Relaxed structures: Pm-3m YAg(110) on Pm-3m LaZn(110)

1 cell of YAg(110) on 1 of LaZn(110), with [001] along [001]; the film is strained by +3.5% and +3.5% in the plane and −3.0% along its normal. The learned potential PET-MAD placed the film on the substrate, for up to three pairs of terminations. DFT then relaxed up to 6 Å on each side of the interface, with the rest of the substrate held and the rest of the film rigid, and the same atoms of each slab alone.

The interface (5 Ag, 5 La, 5 Y and 5 Zn atoms), relaxed in r2SCAN+rVV10:
20
Lattice="3.7364 0 0 0 5.2841 0 0 0 36" pbc="T T F"
La 3.735 5.269 6.576
Zn 1.872 2.626 6.708
Zn 1.873 0.005 9.086
La 0.002 2.642 9.259
La 0 0 11.812
Zn 1.868 2.642 11.812
Zn 1.866 0.004 14.445
La 3.734 2.643 14.478
La 3.733 5.268 17.021
Zn 1.864 2.624 17.08
Y 3.729 2.624 19.595
Ag 1.861 5.267 19.666
Ag 1.86 2.62 22.064
Y 3.728 5.262 22.067
Y 3.728 2.62 24.497
Ag 1.86 5.262 24.497
Ag 1.859 2.614 27.038
Y 3.729 5.258 26.955
Ag 1.859 5.26 29.27
Y 3.73 2.619 29.403

The slab of Pm-3m LaZn(110) alone (5 La and 5 Zn atoms), relaxed in r2SCAN+rVV10:
10
Lattice="3.7364 0 0 0 5.2841 0 0 0 24" pbc="T T F"
La 3.735 5.269 6.764
Zn 1.872 2.626 6.895
Zn 1.873 0.005 9.273
La 0.002 2.642 9.446
La 0 0 11.999
Zn 1.868 2.642 11.999
La 0 2.648 14.628
Zn 1.868 0.008 14.681
Zn 1.868 2.641 17.135
La 0 5.282 17.173

The strained slab of Pm-3m YAg(110) alone (5 Ag and 5 Y atoms), relaxed in r2SCAN+rVV10:
10
Lattice="3.7364 0 0 0 5.2841 0 0 0 23.04" pbc="T T F"
Y 3.728 2.615 6.639
Ag 1.859 5.258 6.785
Ag 1.859 2.616 9.013
Y 3.727 5.257 9.093
Y 3.727 2.616 11.519
Ag 1.859 5.258 11.519
Y 3.729 5.253 13.977
Ag 1.859 2.61 14.06
Ag 1.858 5.255 16.291
Y 3.73 2.615 16.425
